Relaxed structures: P42/mnm IrO2(100) on P21/c Ca3WO6(010)

3 cells of IrO2(100) on 1 of Ca3WO6(010), with [01-1] along [100]; the film is strained by +3.0% and +0.8% in the plane and −2.4% along its normal. The learned potential PET-MAD placed the film on the substrate, for up to three pairs of terminations. DFT then relaxed up to 6 Å on each side of the interface, with the rest of the substrate held and the rest of the film rigid, and the same atoms of each slab alone.

The interface (21 Ca, 18 Ir, 78 O and 7 W atoms), relaxed in r2SCAN+rVV10:
124
Lattice="5.5181 0 0 -0.049 7.967 0 0 0 46.08" pbc="T T F"
O 0.606 3.938 6.58
O 1.23 0.203 6.667
O 3.312 1.771 7.117
Ca 2.671 3.963 7.257
Ca 0.148 5.954 7.303
Ca -0.004 2.08 7.568
O 2.414 6.21 7.745
W 2.682 0.155 7.766
O 4.418 7.691 8.292
O 4.513 4.571 8.857
O 1.937 0.573 9.347
O 1.608 3.686 9.374
O 4.903 2.21 9.997
Ca 2.814 5.79 10.092
W -0.005 3.988 10.344
Ca 5.451 0.039 10.387
O 0.58 5.817 10.662
Ca 2.705 2.197 10.813
O 3.951 4.345 11.453
O 3.631 7.401 11.692
O 0.896 3.417 11.993
O 1.186 0.404 12.28
Ca 5.389 6.024 12.948
O 3.387 1.795 12.984
W 2.759 0 13.295
Ca 2.735 3.983 13.295
Ca 0.08 1.944 13.643
O 2.082 6.172 13.607
O 4.283 7.563 14.311
O 4.573 4.55 14.597
O 1.838 0.566 14.899
O 1.548 3.579 15.185
O 4.866 2.189 15.89
Ca 2.815 5.927 15.853
Ca 0 0 16.201
W -0.025 3.983 16.201
Ca 2.654 2.04 16.549
O 0.604 5.778 16.512
O 3.921 4.388 17.217
O 3.631 7.401 17.503
O 0.896 3.417 17.805
O 1.186 0.404 18.091
O 3.387 1.795 18.796
Ca 5.389 6.024 18.759
W 2.759 0 19.107
Ca 2.735 3.983 19.107
O 2.082 6.172 19.418
Ca 0.08 1.944 19.454
O 4.283 7.563 20.122
O 4.573 4.55 20.409
O 1.84 0.541 20.735
O 1.516 3.64 20.895
O 4.885 2.146 21.646
Ca 2.825 5.85 21.627
W -0.021 3.958 22.036
Ca -0.021 7.925 22.05
Ca 2.686 2.197 22.166
O 0.657 5.724 22.418
O 3.921 4.319 23.042
O 0.967 3.239 23.438
O 3.707 7.155 23.493
O 1.092 0.143 24.076
O 3.194 1.775 24.32
W 2.817 0.032 24.843
Ca 0.041 5.974 24.768
Ca 2.613 4.015 25.021
Ca 0.011 1.901 25.264
O 2.28 6.27 25.686
O 0.643 3.847 25.96
O 4.191 0.304 26.108
O 1.751 0.664 26.596
O 3.693 3.208 26.709
O 5.228 6.017 26.932
Ir 3.372 1.44 27.619
Ir 5.206 4.167 27.614
Ir 1.441 6.798 27.567
O 5.051 2.269 28.374
O 1.294 4.992 28.42
O 3.073 7.602 28.416
O 2.235 2.334 28.936
O 4.048 4.93 29.004
O 0.363 7.603 28.975
Ir 0.612 1.473 29.764
Ir 2.416 4.145 29.776
Ir 4.228 6.79 29.767
O 4.496 0.652 30.585
O 0.792 3.298 30.585
O 2.621 5.963 30.607
O 1.737 0.651 31.135
O 3.55 3.305 31.131
O 5.377 5.964 31.128
Ir 3.356 1.479 31.953
Ir 5.177 4.135 31.951
Ir 1.479 6.793 31.957
O 4.983 2.304 32.764
O 1.288 4.96 32.764
O 3.111 7.616 32.764
O 2.223 2.308 33.326
O 4.046 4.964 33.326
O 0.351 7.619 33.326
Ir 0.592 1.49 34.138
Ir 2.415 4.146 34.138
Ir 4.238 6.802 34.138
O 4.494 0.656 34.984
O 0.798 3.312 34.984
O 2.622 5.967 34.984
O 1.741 0.651 35.479
O 3.564 3.307 35.479
O 5.387 5.963 35.479
Ir 3.35 1.49 36.338
Ir 5.173 4.145 36.338
Ir 1.478 6.801 36.338
O 4.935 2.344 37.22
O 1.24 5 37.22
O 3.063 7.656 37.22
O 2.215 2.309 37.68
O 4.038 4.964 37.68
O 0.343 7.62 37.68
Ir 0.557 1.505 38.506
Ir 2.381 4.16 38.506
Ir 4.204 6.816 38.506
O 4.711 0.499 39.478
O 1.016 3.155 39.478
O 2.839 5.81 39.478

The strained slab of P42/mnm IrO2(100) alone (18 Ir and 36 O atoms), relaxed in r2SCAN+rVV10:
54
Lattice="5.5181 0 0 -0.049 7.967 0 0 0 25.92" pbc="T T F"
O 1.849 0.542 6.603
O 3.672 3.198 6.603
O -0.023 5.853 6.603
Ir 3.317 1.477 7.511
Ir 5.14 4.133 7.511
Ir 1.445 6.789 7.511
O 4.991 2.279 8.308
O 1.296 4.935 8.308
O 3.119 7.591 8.308
O 2.215 2.305 8.85
O 4.038 4.96 8.85
O 0.343 7.616 8.85
Ir 0.594 1.474 9.679
Ir 2.417 4.13 9.679
Ir 4.24 6.786 9.68
O 4.499 0.639 10.514
O 0.804 3.295 10.515
O 2.627 5.951 10.514
O 1.745 0.636 11.038
O 3.568 3.292 11.038
O 5.391 5.947 11.038
Ir 3.361 1.469 11.871
Ir 5.184 4.125 11.871
Ir 1.489 6.781 11.871
O 4.991 2.294 12.68
O 1.296 4.95 12.68
O 3.119 7.605 12.68
O 2.231 2.298 13.243
O 4.054 4.953 13.243
O 0.359 7.609 13.243
Ir 0.6 1.48 14.054
Ir 2.423 4.136 14.054
Ir 4.246 6.791 14.054
O 4.502 0.646 14.901
O 0.806 3.301 14.901
O 2.63 5.957 14.901
O 1.749 0.641 15.396
O 3.572 3.296 15.396
O 5.395 5.952 15.396
Ir 3.358 1.479 16.254
Ir 5.181 4.135 16.254
Ir 1.486 6.791 16.254
O 4.943 2.334 17.136
O 1.248 4.99 17.136
O 3.071 7.646 17.136
O 2.223 2.299 17.596
O 4.046 4.954 17.596
O 0.351 7.61 17.596
Ir 0.565 1.494 18.422
Ir 2.389 4.15 18.422
Ir 4.212 6.806 18.422
O 4.719 0.489 19.394
O 1.024 3.144 19.394
O 2.847 5.8 19.394

The interface (21 Ca, 18 Ir, 78 O and 7 W atoms), relaxed in r2SCAN+rVV10:
124
Lattice="5.5181 0 0 -0.049 7.967 0 0 0 48" pbc="T T F"
O 3.749 7.2 7.261
O 1.146 0.306 7.781
O 3.401 1.782 8.404
Ca -0.034 6.349 8.543
W 2.743 7.961 8.519
Ca 2.848 3.916 8.85
O 2.144 6.034 8.954
Ca 0.05 1.694 9.241
O 4.231 7.63 9.837
O 4.71 4.478 9.867
O 1.778 0.382 10.351
O 1.512 3.42 10.53
Ca 2.775 6.134 11.174
O 4.821 2.172 11.37
W 5.488 3.963 11.604
Ca 5.458 7.935 11.671
Ca 2.615 1.905 11.908
O 0.619 5.74 11.887
O 3.917 4.434 12.539
O 3.631 7.401 12.904
O 0.896 3.417 13.206
O 1.186 0.404 13.492
O 3.387 1.795 14.196
Ca 5.389 6.024 14.16
W 2.759 0 14.508
Ca 2.735 3.983 14.508
O 2.082 6.172 14.819
Ca 0.08 1.944 14.855
O 4.283 7.563 15.523
O 4.573 4.55 15.809
O 1.838 0.566 16.111
O 1.548 3.579 16.398
O 4.866 2.189 17.102
Ca 2.815 5.927 17.066
Ca 0 0 17.413
W -0.025 3.983 17.413
O 0.604 5.778 17.724
Ca 2.654 2.04 17.761
O 3.921 4.388 18.429
O 3.631 7.401 18.715
O 0.896 3.417 19.017
O 1.186 0.404 19.303
O 3.387 1.795 20.008
Ca 5.389 6.024 19.971
W 2.759 0 20.319
Ca 2.735 3.983 20.319
O 2.082 6.172 20.63
Ca 0.08 1.944 20.667
O 4.283 7.563 21.335
O 4.573 4.55 21.621
O 1.843 0.554 21.934
O 1.527 3.581 22.151
O 4.875 2.157 22.885
Ca 2.843 5.904 22.873
W -0.024 3.967 23.225
Ca -0.016 7.944 23.223
Ca 2.675 2.098 23.479
O 0.645 5.742 23.563
O 3.925 4.341 24.252
O 3.723 7.315 24.587
O 0.914 3.32 24.735
O 1.174 0.133 25.229
O 3.24 1.739 25.654
Ca 0.02 6.126 25.822
W 2.796 7.909 26.146
Ca 2.632 3.916 26.155
Ca 5.425 1.88 26.377
O 2.441 6.133 26.638
O 4.431 0.022 27.217
O 1.05 3.263 27.541
O 1.766 0.564 27.794
O 3.698 3.132 28.014
O 5.413 5.733 27.995
Ir 2.045 2.334 28.832
Ir 0.114 7.554 28.773
Ir 3.879 4.931 28.902
O 0.412 1.449 29.601
O 2.276 4.089 29.723
O 4.051 6.758 29.666
O 3.187 1.418 30.147
O 1.312 6.779 30.138
O 5.018 4.071 30.154
Ir 4.795 2.252 30.981
Ir 1.094 4.946 31.001
Ir 2.918 7.598 30.997
O 4.582 0.457 31.83
O 0.875 3.117 31.829
O 2.693 5.78 31.841
O 1.815 0.464 32.341
O 3.645 3.105 32.34
O 5.457 5.777 32.338
Ir 2.024 2.281 33.175
Ir 3.849 4.933 33.174
Ir 0.154 7.593 33.177
O 0.398 1.454 33.986
O 2.221 4.11 33.986
O 4.044 6.765 33.986
O 3.158 1.45 34.548
O 4.981 4.106 34.548
O 1.286 6.762 34.548
Ir 4.789 2.268 35.36
Ir 1.094 4.924 35.36
Ir 2.917 7.579 35.36
O 4.582 0.447 36.206
O 0.887 3.102 36.206
O 2.71 5.758 36.206
O 1.817 0.452 36.701
O 3.64 3.107 36.701
O 5.463 5.763 36.701
Ir 2.031 2.269 37.56
Ir 3.854 4.924 37.56
Ir 0.159 7.58 37.56
O 0.446 1.414 38.442
O 2.269 4.069 38.442
O 4.092 6.725 38.442
O 3.166 1.45 38.903
O 4.989 4.105 38.903
O 1.294 6.761 38.903
Ir 4.823 2.254 39.728
Ir 1.128 4.909 39.728
Ir 2.951 7.565 39.728
O 4.365 0.604 40.7
O 0.67 3.259 40.7
O 2.493 5.915 40.7
